Relaxed crystal structures

TlInSb2 (I-42d), relaxed in r2SCAN+rVV10:
{"group": "I-42d", "cell": {"a": 6.585, "c": 13.167}, "sites": [["Tl", "4a", 0, 0, 0], ["In", "4b", 0, 0, 0.5], ["Sb", "8d", 0.2565, 0.25, 0.125]]}
